Relaxed crystal structures

InS (R3m), relaxed in HSE06+D3:
{"group": "R3m", "cell": {"a": 3.84, "c": 23.842}, "sites": [["In", "3a", 0, 0, 0], ["In", "3a", 0, 0, 0.1161], ["S", "3a", 0, 0, 0.2847], ["S", "3a", 0, 0, 0.498]]}

InTe (R3m), relaxed in HSE06+D3:
{"group": "R3m", "cell": {"a": 4.266, "c": 25.816}, "sites": [["In", "3a", 0, 0, 0], ["In", "3a", 0, 0, 0.1066], ["Te", "3a", 0, 0, 0.2804], ["Te", "3a", 0, 0, 0.4931]]}

GaTe (R3m), relaxed in HSE06+D3:
{"group": "R3m", "cell": {"a": 4.033, "c": 24.426}, "sites": [["Ga", "3a", 0, 0, 0], ["Ga", "3a", 0, 0, 0.0991], ["Te", "3a", 0, 0, 0.2821], ["Te", "3a", 0, 0, 0.4838]]}
